Relaxed crystal structures

LiAlSCl2 (Cc), relaxed in r2SCAN:
{"group": "Cc", "cell": {"a": 11.561, "b": 6.668, "c": 7.079, "beta": 121}, "sites": [["Al", "4a", 0.125, 0.0778, 0.375], ["Li", "4a", 0.4735, 0.0842, 0.4045], ["S", "4a", 0.0097, 0.0678, 0.0087], ["Cl", "4a", 0.3249, 0.0693, 0.0064], ["Cl", "4a", 0.6657, 0.1101, -0.02]]}

LiAlSeBr2 (Cc), relaxed in r2SCAN:
{"group": "Cc", "cell": {"a": 12.25, "b": 6.99, "c": 7.464, "beta": 120.87}, "sites": [["Al", "4a", 0.125, 0.0749, 0.375], ["Li", "4a", 0.4752, 0.0838, 0.4136], ["Se", "4a", 0.0042, 0.0616, 0.0063], ["Br", "4a", 0.3243, 0.0852, 0.0074], ["Br", "4a", 0.6712, 0.1041, -0.0216]]}

NaAlSeCl2 (Ima2), relaxed in r2SCAN:
{"group": "Ima2", "cell": {"a": 7.63, "b": 6.21, "c": 11.198}, "sites": [["Na", "4a", 0, 0, 0], ["Al", "4b", 0.25, 0.075, 0.354], ["Se", "4a", 0, 0, 0.4727], ["Cl", "4b", 0.25, 0.0751, 0.8241], ["Cl", "4b", 0.25, 0.5685, 0.6763]]}

NaAlSBr2 (Ima2), relaxed in r2SCAN:
{"group": "Ima2", "cell": {"a": 7.354, "b": 6.683, "c": 11.383}, "sites": [["Na", "4a", 0, 0, 0], ["Al", "4b", 0.25, 0.0548, 0.3655], ["S", "4a", 0, 0, 0.4723], ["Br", "4b", 0.25, 0.1033, 0.8131], ["Br", "4b", 0.25, 0.6169, 0.6842]]}

KAlSeCl2 (Ima2), relaxed in r2SCAN:
{"group": "Ima2", "cell": {"a": 7.654, "b": 6.833, "c": 11.462}, "sites": [["K", "4a", 0, 0, 0], ["Al", "4b", 0.25, 0.049, 0.3605], ["Se", "4a", 0, 0, 0.4799], ["Cl", "4b", 0.25, 0.146, 0.8009], ["Cl", "4b", 0.25, 0.6291, 0.7024]]}

KAlSCl2 (Ima2), relaxed in r2SCAN:
{"group": "Ima2", "cell": {"a": 7.333, "b": 6.689, "c": 11.554}, "sites": [["K", "4a", 0, 0, 0], ["Al", "4b", 0.25, 0.0458, 0.3581], ["S", "4a", 0, 0, 0.4667], ["Cl", "4b", 0.25, 0.1441, 0.7979], ["Cl", "4b", 0.25, 0.6381, 0.702]]}

LiAlSeBr2 (C2221), relaxed in r2SCAN:
{"group": "C222_1", "cell": {"a": 5.856, "b": 16.896, "c": 5.629}, "sites": [["Se", "4a", 0.7589, 0, 0], ["Al", "4b", 0, 0.0774, 0.25], ["Li", "4b", 0, 0.4083, 0.25], ["Br", "8c", 0.2327, 0.1634, 0.0343]]}

LiAlSeBr2 (C222), relaxed in r2SCAN:
{"group": "C222", "cell": {"a": 5.591, "b": 17.613, "c": 5.849}, "sites": [["Se", "4k", 0.25, 0.25, 0.7596], ["Al", "4g", 0, 0.1749, 0], ["Li", "4h", 0, 0.3368, 0.5], ["Br", "8l", 0.218, 0.0928, 0.2339]]}
